Relaxed point defects in Cu2HgGeSe2S2 (C2)

Each is one defect in a periodic cell, named by the atoms that it adds and removes. Nearby atoms may have rearranged, and its site needn't be the most stable one. Unless it was free, the lattice is the bulk crystal's, which may come from another functional.

One interstitial Ni atom (Cu12Ge6Hg6NiS12Se12), relaxed in r2SCAN:
49
Lattice="3.4838 -8.4605 5.0309 3.4838 8.4605 5.0309 -5.142 0 10.0755" pbc="T T T"
S 0.561 1.34 1.97
Cu 1.183 -2.885 3.63
Cu 1.125 2.803 3.607
Se -0.401 -1.136 4.296
Hg 3.455 5.559 4.993
Se 1.416 -4.084 5.726
Se 1.47 1.551 5.673
Cu -0.27 0.035 6.451
S 4.034 -1.527 7.044
S -2.03 1.328 7.081
S 4.054 4.109 7.056
Ge 2.208 -8.334 7.491
Ge 2.227 2.849 7.523
Ge 2.201 -2.747 7.555
S 0.361 -1.495 8.001
S 0.378 3.999 8.135
Cu -1.399 -2.726 8.689
Cu 4.688 -0.08 8.661
Cu -1.377 2.716 8.808
Se 2.951 -4.063 9.428
Se -3.176 -1.265 9.368
Se 2.979 1.495 9.361
Hg 0.921 -5.658 10.042
Hg 0.962 -0.09 10.086
Hg 0.995 6.11 10.138
Ni 0.598 3.687 10.328
Se -1.12 -4.077 10.717
Se 4.93 -1.305 10.757
Se -1.166 1.37 10.771
Cu 3.141 2.758 11.388
Cu -2.952 -0.129 11.488
Cu 3.264 -2.889 11.605
S 1.502 -1.555 12.133
S 1.551 4.101 12.217
Ge -0.408 2.941 12.464
Ge -0.42 -8.316 12.595
Ge -0.365 -2.768 12.577
S 3.831 1.307 13.035
S -2.273 4.109 13.026
S -2.219 -1.567 13.075
Cu 2.05 0.033 13.659
Se 0.328 1.59 14.349
Se 0.403 -4.087 14.42
Hg -1.677 -5.573 15.061
Hg -1.616 -0.007 15.072
Se 2.247 -1.138 15.795
Cu 0.646 2.789 16.442
Cu 0.64 -2.84 16.489
S 1.214 1.343 18.109

One interstitial Ni atom (Cu12Ge6Hg6NiS12Se12, charge +1, atomic moments summing to 1 μB), loosely relaxed in r2SCAN:
49
Lattice="3.4838 -8.4605 5.0309 3.4838 8.4605 5.0309 -5.142 0 10.0755" pbc="T T T"
S 0.589 1.341 1.987
Cu 1.22 -2.892 3.619
Cu 1.146 2.794 3.632
Se -0.394 -1.169 4.292
Hg 3.475 -5.562 5.039
Hg 3.469 5.635 5.04
Se 1.404 -4.081 5.728
Se 1.46 1.531 5.679
Cu -0.257 -0.007 6.452
S 4.027 -1.542 7.067
S -2.019 1.307 7.062
S 4.052 4.113 7.053
Ge 2.225 -8.32 7.501
Ge 2.262 2.818 7.504
Ge 2.183 -2.753 7.564
S 0.33 -1.529 8.02
S 0.403 4.053 8.039
Cu -1.442 -2.827 8.594
Cu 4.687 -0.063 8.651
Cu -1.334 2.731 8.701
Se 2.954 -4.076 9.419
Se -3.124 -1.264 9.371
Se 2.977 1.498 9.369
Hg 0.901 -5.628 10.06
Hg 0.969 -0.101 10.06
Hg 0.924 6.213 10.064
Ni 0.477 3.711 10.172
Se -1.146 -4.073 10.706
Se 4.93 -1.262 10.756
Se -1.099 1.502 10.777
Cu 3.192 2.745 11.43
Cu 3.272 -2.857 11.533
Cu -2.886 -0.076 11.452
S 1.492 -1.542 12.118
S 1.45 4.047 12.106
Ge -0.419 -8.308 12.634
Ge -0.37 -2.758 12.558
Ge -0.437 2.88 12.665
S -2.209 -1.539 13.053
S 3.838 1.3 13.068
S -2.263 4.125 13.086
Cu 2.08 -0.013 13.68
Se 0.4 -4.088 14.401
Se 0.361 1.527 14.455
Hg -1.656 -0.054 15.1
Se 2.212 -1.154 15.846
Cu 0.602 -2.895 16.499
Cu 0.656 2.79 16.494
S 1.225 1.351 18.15

One interstitial Ni atom (Cu12Ge6Hg6NiS12Se12, charge +3, atomic moments summing to 2.7 μB), loosely relaxed in r2SCAN:
49
Lattice="3.4838 -8.4605 5.0309 3.4838 8.4605 5.0309 -5.142 0 10.0755" pbc="T T T"
S 0.59 1.281 2.098
Cu 1.15 -2.81 3.584
Cu 1.222 2.865 3.614
Se -0.526 -1.274 4.384
Hg 3.428 -0.027 4.999
Hg 3.291 -5.845 5.14
Se 1.452 -4.038 5.672
Se 1.452 1.591 5.673
Cu -0.233 0.002 6.42
S -2.001 1.296 7.024
S 4.061 4.152 7.015
S 3.994 -1.437 7.097
Ge 2.198 -2.743 7.543
Ge 2.222 2.907 7.508
Ge 2.204 -8.402 7.572
S 0.34 -1.52 8.011
S 0.357 4.14 7.989
Cu -1.43 2.84 8.558
Cu -1.417 -2.826 8.667
Cu 4.658 0.026 8.689
Se 2.98 -4.061 9.376
Se -3.068 -1.225 9.404
Se 2.985 1.634 9.385
Hg 1.035 -0.02 9.949
Hg 0.94 -5.617 10.032
Hg 0.98 5.579 10.051
Se -1.101 -4.048 10.742
Se 4.923 -1.237 10.734
Se -1.062 1.593 10.791
Ni -1.403 4.029 10.774
Cu 3.213 -2.805 11.447
Cu -2.815 0.019 11.46
Cu 3.292 2.826 11.48
S 1.497 -1.456 12.076
S 1.536 4.089 12.153
Ge -0.348 -2.666 12.531
Ge -0.354 -8.383 12.588
Ge -0.236 2.794 12.742
S -2.218 -1.495 13.041
S -2.13 4.105 13
S 3.849 1.305 13.07
Cu 2.123 -0.025 13.707
Se 0.188 -4.162 14.393
Se 0.442 1.479 14.575
Hg -1.635 5.728 15.123
Se 2.409 -1.285 15.762
Cu 0.542 -2.661 16.437
Cu 0.693 2.853 16.546
S 1.276 1.297 18.088

One interstitial Fe atom (Cu12FeGe6Hg6S12Se12, charge +2, atomic moments summing to 3.8 μB), loosely relaxed in r2SCAN:
49
Lattice="3.4838 -8.4605 5.0309 3.4838 8.4605 5.0309 -5.142 0 10.0755" pbc="T T T"
S 0.644 1.29 2.117
Cu 1.108 -2.794 3.563
Cu 1.191 2.84 3.69
Se -0.552 -1.207 4.302
Hg 3.294 -5.547 4.801
Hg 3.537 5.855 5.267
Se 1.397 -4.03 5.651
Se 1.449 1.554 5.712
Cu -0.301 0.008 6.384
S 4.044 -1.506 7.026
S 4.047 4.111 7.032
S -2.008 1.34 7.076
Ge 2.207 -2.737 7.499
Ge 2.181 2.916 7.522
S 0.333 -1.524 7.934
S 0.345 4.134 8.005
Cu 4.59 -0.006 8.624
Cu -1.389 -2.813 8.653
Cu -1.377 2.792 8.701
Se 2.933 -4.058 9.362
Se -3.081 -1.23 9.376
Se 2.935 1.607 9.384
Hg 1.197 -0.259 9.934
Hg 0.915 -5.65 10.05
Hg 0.922 5.67 9.998
Se -1.137 -4.086 10.703
Se 4.847 -1.228 10.701
Se -0.971 1.534 10.752
Fe -3.044 2.838 11.232
Cu -2.767 0.037 11.439
Cu 3.175 -2.847 11.451
Cu 3.221 2.836 11.457
S 1.463 -1.498 12.117
S 1.513 4.186 12.075
Ge -0.424 -2.712 12.502
Ge 5.606 0.115 12.537
Ge -0.363 -8.345 12.573
Ge -0.24 2.913 12.63
S -2.249 -1.509 13.04
S 3.787 1.339 13.042
S -2.185 4.109 13.061
Cu 2.082 -0.018 13.711
Se 0.528 -3.958 14.405
Se 0.405 1.547 14.452
Hg -1.677 -0.009 15.061
Se 2.387 -1.239 15.79
Cu 0.69 -2.801 16.548
Cu 0.662 2.804 16.493
S 1.218 1.283 18.062

One interstitial Fe atom (Cu12FeGe6Hg6S12Se12, charge +4, atomic moments summing to 3.8 μB), loosely relaxed in r2SCAN:
49
Lattice="3.4838 -8.4605 5.0309 3.4838 8.4605 5.0309 -5.142 0 10.0755" pbc="T T T"
S 0.57 1.326 1.987
Cu 1.148 -2.85 3.637
Cu 1.121 2.83 3.609
Se -0.476 -1.179 4.343
Hg 3.455 -5.61 5.035
Hg 3.447 -0.105 5.047
Hg 3.294 5.649 5.41
Se 1.419 -4.082 5.701
Se 1.473 1.555 5.654
Cu -0.231 0.02 6.441
S -1.996 1.314 7.031
S 4.035 -1.536 7.084
S 4.064 4.048 7.122
Ge 2.182 -8.314 7.541
Ge 2.183 -2.765 7.541
Ge 2.18 2.82 7.538
S 0.325 -1.541 7.993
S 0.296 4.049 7.954
Cu 4.581 0.022 8.641
Cu -1.465 2.797 8.634
Cu -1.405 -2.869 8.662
Se -3.196 -1.318 9.35
Se 2.943 -4.079 9.382
Se 2.884 1.554 9.423
Hg 1.07 5.648 9.673
Hg 0.905 -5.606 10.039
Hg 0.907 -0.105 10.028
Se -1.139 -4.094 10.74
Se 4.841 -1.176 10.737
Se -1.162 1.477 10.653
Cu 3.217 -2.845 11.444
Cu -2.817 -0.023 11.545
Cu 3.238 2.821 11.472
S 1.463 -1.548 12.076
S 1.365 4.105 12.062
Ge -0.392 -8.252 12.579
Ge -0.386 -2.76 12.578
Ge -0.392 2.627 12.579
Fe -0.386 5.559 12.57
S -2.241 -1.554 13.074
S 3.789 1.321 13.093
S -2.144 4.112 13.09
Cu 2.032 -0.022 13.617
Se 0.356 -4.095 14.416
Se 0.377 1.474 14.501
Se 2.416 -1.317 15.803
Cu 0.62 -2.867 16.49
Cu 0.679 2.791 16.516
S 1.209 1.31 18.123

One interstitial Fe atom (Cu12FeGe6Hg6S12Se12, atomic moments summing to 3.7 μB), loosely relaxed in r2SCAN:
49
Lattice="3.4838 -8.4605 5.0309 3.4838 8.4605 5.0309 -5.142 0 10.0755" pbc="T T T"
S 0.516 1.245 1.98
Cu 1.158 -2.823 3.61
Cu 0.835 2.658 3.684
Se -0.498 -1.199 4.353
Hg 3.267 5.498 5.026
Se 1.591 -3.998 5.682
Se 1.454 1.498 5.698
Cu -0.303 0.016 6.461
S 4.083 -1.485 7.084
S -2.057 1.327 7.06
S 4.024 4.135 7.068
Ge 2.196 2.86 7.501
Ge 2.216 -2.664 7.566
S 0.3 4.043 7.929
S 0.483 -1.32 8.096
Cu 4.634 0.039 8.653
Cu -1.452 2.776 8.676
Cu -1.215 -2.642 8.754
Se -3.233 -1.352 9.321
Se 2.783 -4.076 9.407
Se 2.953 1.612 9.398
Hg 1.199 5.427 9.797
Hg 0.75 -5.638 10.081
Hg 0.898 0.154 10.236
Se 4.857 -1.25 10.72
Se -1.258 1.521 10.731
Se -1.184 -3.997 10.783
Cu 3.179 -2.85 11.447
Cu 3.493 2.792 11.435
Cu -2.873 -0.096 11.481
S 1.473 -1.51 12.119
S 2.001 4.28 12.188
Fe 0.118 5.383 12.186
Ge -0.442 -8.288 12.613
Ge -0.375 -2.709 12.623
Ge 5.65 0.052 12.553
Ge -0.583 3.041 12.555
S -2.225 -1.509 13.099
S 3.827 1.276 13.066
S -2.621 4.012 13.175
Cu 2.031 0.013 13.673
Se 0.353 1.608 14.384
Se 0.453 -4.004 14.457
Hg -1.538 -5.579 15.119
Hg -1.561 0.008 15.105
Se 2.388 -1.251 15.838
Cu 0.613 2.808 16.466
Cu 0.772 -2.844 16.646
S 1.223 1.401 18.139

One interstitial Fe atom (Cu12FeGe6Hg6S12Se12, charge -2, atomic moments summing to 1.8 μB), loosely relaxed in r2SCAN:
49
Lattice="3.4838 -8.4605 5.0309 3.4838 8.4605 5.0309 -5.142 0 10.0755" pbc="T T T"
S 0.589 1.307 2.123
Ge -1.226 0.013 2.575
Cu 1.327 -2.891 3.667
Cu 1.221 2.746 3.757
Se -0.218 -1.13 4.419
Hg 3.296 -5.926 5.07
Se 1.47 -4.13 5.767
Se 1.515 1.692 5.911
Cu -0.15 0.081 6.577
S -2.079 1.194 7.035
S 3.927 -1.444 7.069
S 4.359 4.056 7.106
Ge 2.181 -2.733 7.581
Ge 2.232 3.229 7.78
S -0.254 4.027 7.971
S 0.329 -1.539 8.089
Cu -1.436 -2.853 8.72
Cu -1.844 2.611 8.75
Cu 4.72 -0.167 8.763
Se 2.991 -4.052 9.409
Se 3.101 1.522 9.413
Se -3.104 -1.293 9.478
Fe -1.047 5.057 9.712
Hg 0.922 0.234 9.93
Hg 1.36 5.702 9.924
Hg 0.99 -5.66 10.053
Se -1.06 -4.124 10.755
Se 5.025 -1.415 10.84
Se -1.192 1.508 10.791
Cu 3.085 -2.783 11.51
Cu 3.25 2.671 11.511
Cu -2.859 -0.06 11.581
Ge -0.562 3.748 11.55
S 1.396 -1.375 12
S 1.607 4.044 12.215
Ge -0.392 -2.652 12.505
Ge -0.381 8.345 12.554
S 3.879 1.197 13.132
S -2.268 4.132 13.08
S -2.15 -1.455 13.172
Cu 1.958 0.076 13.657
Se 0.42 1.746 14.257
Se 0.116 -4.039 14.433
Hg -1.459 0.38 15.174
Hg -1.506 5.395 15.172
Se 2.087 -1.291 15.685
Cu 0.785 2.598 16.427
Cu 0.446 -2.843 16.569
S 1.285 1.169 18.088

One interstitial Fe atom (Cu12FeGe6Hg6S12Se12, charge -4, atomic moments summing to 2 μB), loosely relaxed in r2SCAN:
49
Lattice="3.4838 -8.4605 5.0309 3.4838 8.4605 5.0309 -5.142 0 10.0755" pbc="T T T"
S 0.58 1.348 2.134
Ge -1.193 0.002 2.589
Cu 1.311 -2.889 3.724
Cu 1.161 2.791 3.802
Se -0.154 -1.049 4.467
Se 1.644 -4.208 5.722
Se 1.489 1.738 5.954
Cu -0.198 0.143 6.637
S 3.854 -1.352 7.089
S -2.196 1.13 7.108
S 4.373 4.039 7.159
Ge 2.181 -2.757 7.528
S -0.483 3.789 7.776
Ge 2.125 3.396 7.886
S 0.313 -1.57 8.054
Cu -1.418 -2.879 8.789
Cu 4.647 -0.182 8.86
Cu -2.113 2.581 8.869
Se 2.964 -3.971 9.419
Se 3.08 1.586 9.428
Se -3.132 -1.346 9.519
Fe -1.004 5.013 9.545
Hg 1.488 5.516 9.677
Hg 0.887 0.277 9.81
Hg 1.06 -5.685 10.103
Se -1.033 -4.164 10.798
Se -1.21 1.462 10.807
Se 5.046 -1.471 10.898
Cu 3.371 2.722 11.524
Ge -0.475 3.791 11.477
Cu -2.897 -0.054 11.593
Cu 3.085 -2.755 11.685
S 1.383 -1.324 11.97
S 1.717 4.069 12.227
Ge -0.398 -2.607 12.48
Ge -0.429 8.162 12.507
S 3.922 1.219 13.141
S -2.31 4.144 13.058
S -2.175 -1.449 13.166
Cu 1.946 0.156 13.595
Se 0.43 1.811 14.254
Se 0.125 -3.815 14.514
Hg -1.408 -6.025 14.939
Hg -1.554 0.481 15.105
Hg -1.459 5.217 15.154
Se 2.141 -1.334 15.553
Cu 0.758 2.559 16.473
Cu 0.454 -2.664 16.763
S 1.246 1.033 18.054

One interstitial Fe atom (Cu12FeGe6Hg6S12Se12, charge -3, atomic moments summing to 2.9 μB), loosely relaxed in r2SCAN:
49
Lattice="3.4838 -8.4605 5.0309 3.4838 8.4605 5.0309 -5.142 0 10.0755" pbc="T T T"
S 0.592 1.289 2.173
Ge -1.224 -0.026 2.599
Cu 1.308 -2.832 3.654
Cu 1.21 2.755 3.805
Se -0.259 -1.118 4.476
Hg 3.303 -6.046 5.069
Se 1.498 -4.123 5.707
Se 1.478 1.751 5.981
Cu -0.171 0.115 6.609
S 3.929 -1.413 7.064
S -2.146 1.143 7.057
S 4.331 4.058 7.146
Ge 2.193 -2.732 7.528
S -0.402 3.971 7.703
Ge 2.162 3.361 7.924
S 0.35 -1.533 8.074
Cu -1.897 2.608 8.746
Cu -1.383 -2.832 8.773
Cu 4.711 -0.174 8.783
Se 2.964 -4.015 9.363
Se 3.11 1.53 9.41
Se -3.12 -1.328 9.491
Fe -1.011 4.992 9.566
Hg 0.899 0.282 9.898
Hg 1.575 5.286 9.858
Hg 0.997 -5.652 10.093
Se -1.047 -4.106 10.818
Se 5.059 -1.437 10.843
Se -1.213 1.517 10.773
Cu 3.054 -2.688 11.427
Cu 3.327 2.677 11.491
Cu -2.85 -0.055 11.576
Ge -0.478 3.762 11.592
S 1.377 -1.319 12.016
S 1.712 4.002 12.331
Ge -0.408 8.252 12.536
Ge -0.384 -2.62 12.556
S 3.916 1.218 13.135
S -2.318 4.154 13.06
S -2.146 -1.421 13.192
Cu 1.956 0.158 13.635
Se 0.406 1.799 14.26
Se 0.029 -4.033 14.495
Hg -1.546 0.476 15.213
Hg -1.494 5.28 15.154
Se 2.212 -1.29 15.602
Cu 0.764 2.619 16.44
Cu 0.487 -2.762 16.563
S 1.275 1.124 18.047

One interstitial Fe atom (Cu12FeGe6Hg6S12Se12, charge -1, atomic moments summing to 2.9 μB), loosely relaxed in r2SCAN:
49
Lattice="3.4838 -8.4605 5.0309 3.4838 8.4605 5.0309 -5.142 0 10.0755" pbc="T T T"
S 0.585 1.273 2.127
Ge -1.271 0.032 2.549
Cu 1.263 -2.895 3.644
Cu 1.149 2.762 3.734
Se -0.265 -1.139 4.385
Hg 3.337 -5.946 5.076
Se 1.52 -4.1 5.73
Se 1.47 1.552 5.797
Cu -0.232 0.017 6.568
S -2.089 1.222 7.038
S 3.956 -1.462 7.069
S 4.056 4.103 7.112
Ge 2.189 -2.734 7.581
Ge 2.168 2.927 7.612
S 0.175 4.062 7.954
S 0.353 -1.526 8.11
Cu 4.662 -0.073 8.707
Cu -1.557 2.685 8.687
Cu -1.387 -2.827 8.795
Se 2.928 -4.07 9.418
Se -3.128 -1.288 9.447
Se 2.997 1.57 9.429
Fe -0.893 5.079 9.697
Hg 0.884 -5.633 10.076
Hg 0.9 0.11 10.069
Hg 1.479 5.719 10.373
Se -1.167 -4.118 10.819
Se 4.995 -1.317 10.772
Se -1.19 1.483 10.765
Cu 3.193 -2.785 11.482
Cu -2.85 -0.076 11.545
Cu 3.382 2.724 11.523
Ge -0.503 3.696 11.65
S 1.463 -1.471 12.11
S 1.732 4.016 12.322
Ge -0.393 -2.691 12.549
S -2.189 -1.506 13.144
S 3.858 1.224 13.121
S -2.356 4.127 13.063
Cu 1.888 0.168 13.633
Se 0.326 1.822 14.236
Se 0.199 -4.113 14.407
Hg -1.611 5.465 15.041
Hg -1.4 0.201 15.121
Se 2.156 -1.182 15.673
Cu 0.576 2.694 16.423
Cu 0.511 -2.822 16.502
Ge 3.061 -0.049 17.597
S 1.24 1.251 18.056

One interstitial Fe atom (Cu12FeGe6Hg6S12Se12, charge +1, atomic moments summing to 2.9 μB), loosely relaxed in r2SCAN:
49
Lattice="3.4838 -8.4605 5.0309 3.4838 8.4605 5.0309 -5.142 0 10.0755" pbc="T T T"
S 0.649 1.304 2.121
Cu 1.109 -2.789 3.557
Cu 1.194 2.841 3.703
Se -0.555 -1.21 4.307
Hg 3.276 -5.543 4.782
Hg 3.499 5.784 5.133
Se 1.379 -4.014 5.659
Se 1.462 1.552 5.716
Cu -0.291 0.005 6.39
S 4.042 -1.51 7.022
S 4.048 4.128 7.019
S -2.002 1.34 7.065
Ge 2.157 -8.339 7.492
Ge 2.204 -2.734 7.511
Ge 2.196 2.92 7.52
S 0.343 -1.507 7.961
S 0.359 4.135 8.008
Cu 4.583 -0.023 8.628
Cu -1.384 -2.796 8.677
Cu -1.361 2.785 8.679
Se 2.931 -4.063 9.371
Se -3.085 -1.219 9.382
Se 2.952 1.615 9.381
Hg 0.903 -5.649 10.034
Hg 1.112 -0.165 9.974
Hg 0.939 5.645 10.026
Se -1.129 -4.077 10.716
Se 4.854 -1.242 10.705
Se -0.991 1.571 10.774
Fe -3.132 2.857 11.189
Cu -2.771 0.042 11.443
Cu 3.171 -2.847 11.459
Cu 3.234 2.821 11.468
S 1.462 -1.49 12.105
S 1.544 4.179 12.106
Ge -0.413 -2.715 12.538
Ge -0.359 -8.345 12.569
Ge -0.23 2.914 12.634
S -2.249 -1.5 13.035
S 3.794 1.314 13.042
S -2.17 4.079 13.042
Cu 2.093 -0.039 13.722
Se 0.554 -3.962 14.401
Se 0.424 1.543 14.461
Hg -1.666 -0.005 15.046
Se 2.389 -1.262 15.8
Cu 0.668 -2.818 16.545
Cu 0.662 2.812 16.495
S 1.205 1.266 18.049

One interstitial Fe atom (Cu12FeGe6Hg6S12Se12, charge +3, atomic moments summing to 4.6 μB), loosely relaxed in r2SCAN:
49
Lattice="3.4838 -8.4605 5.0309 3.4838 8.4605 5.0309 -5.142 0 10.0755" pbc="T T T"
S 0.589 1.347 1.989
Cu 1.166 -2.837 3.646
Cu 1.149 2.84 3.613
Se -0.455 -1.154 4.342
Hg 3.468 -5.574 5.037
Hg 3.462 -0.075 5.043
Hg 3.316 5.675 5.402
Se 1.423 -4.057 5.713
Se 1.489 1.58 5.669
Cu -0.217 0.033 6.44
S -1.969 1.339 7.036
S 4.049 -1.51 7.088
S 4.082 4.075 7.125
Ge 2.202 -8.284 7.545
Ge 2.198 -2.74 7.546
Ge 2.2 2.862 7.546
S 0.347 -1.51 8.003
S 0.315 4.072 7.965
Cu -1.44 2.813 8.64
Cu -1.379 -2.85 8.665
Cu 4.606 0.032 8.656
Se -3.169 -1.281 9.349
Se 2.974 -4.053 9.38
Se 2.909 1.58 9.423
Hg 1.085 5.678 9.679
Hg 0.928 -5.57 10.046
Hg 0.933 -0.073 10.045
Se -1.124 -4.067 10.75
Se -1.147 1.505 10.663
Se 4.856 -1.157 10.751
Cu 3.227 -2.835 11.45
Cu -2.809 -0.011 11.535
Cu 3.246 2.836 11.483
S 1.483 -1.53 12.092
S 1.385 4.133 12.067
Ge -0.371 -8.207 12.583
Ge -0.372 -2.722 12.582
Ge -0.371 2.658 12.582
Fe -0.369 5.593 12.581
S -2.23 -1.534 13.076
S 3.81 1.34 13.101
S -2.128 4.134 13.092
Cu 2.06 -0.006 13.635
Se 0.378 -4.067 14.414
Se 0.4 1.505 14.504
Se 2.429 -1.284 15.818
Cu 0.63 -2.849 16.495
Cu 0.693 2.809 16.528
S 1.221 1.332 18.13
